Relaxed structures from a DFT study of the aqueous cleavage of the Si-C bond of SiF3-CH3 (a cluster model of a low-k organosilicate) by OH⁻; 2 further explicit waters

They can include metastable forms and fragments. Learned potentials proposed many of the starting structures.

The reactants' complex (1 C, 3 F, 8 H, 3 O and 1 Si atoms, charge -1, singlet), relaxed in B3LYP-D4 in a continuum of water:
16
pbc="F F F"
F 0.142 -0.817 1.624
Si 1.566 -0.508 0.962
F 2.166 0.745 1.753
F 2.481 -1.74 1.427
C 1.555 -0.331 -0.844
O -1.975 -1.662 -0.534
O -1.885 0.844 -1.151
O -0.512 2.106 0.634
H 1.125 -1.235 -1.303
H 0.959 0.541 -1.146
H 2.589 -0.208 -1.205
H -1.528 -1.718 0.323
H -1.955 -0.661 -0.769
H -2.78 1.208 -1.207
H -0.862 1.83 1.493
H -1.086 1.608 -0.058

The products' complex (1 C, 3 F, 8 H, 3 O and 1 Si atoms, charge -1, singlet), relaxed in B3LYP-D4 in a continuum of water:
16
pbc="F F F"
F 0.9 -1.466 -0.015
Si 1.743 -0.268 0.857
F 3.027 -1.29 0.99
F 2.625 0.918 1.711
C -2.434 -0.194 0.037
O 1.664 0.725 -0.494
O 0.604 -0.27 2.077
O -0.014 0.683 -2.668
H -2.316 -0.707 -0.93
H -3.467 0.168 0.138
H -1.738 0.656 0.088
H 2.081 1.59 -0.369
H -2.209 -0.899 0.851
H -0.132 -0.877 1.911
H 0.571 0.672 -1.874
H -0.905 0.56 -2.31

An intermediate (1 C, 3 F, 8 H, 3 O and 1 Si atoms, charge -1, singlet), relaxed in B3LYP-D4 in a continuum of water:
16
pbc="F F F"
F 1.499 1.587 1.788
Si 0.098 1.117 0.881
F -1.298 0.829 -0.128
F -0.556 2.598 1.229
C -0.313 -0.337 1.978
O 1.049 0.967 -0.508
O 0.964 -1.123 -2.294
O -1.709 -1.521 -1.501
H -0.493 -1.236 1.367
H -1.248 -0.134 2.527
H 0.474 -0.561 2.711
H -1.693 -0.706 -0.961
H 1.005 -0.346 -1.684
H 1.987 1.14 -0.334
H 1.039 -0.747 -3.183
H -0.805 -1.527 -1.886
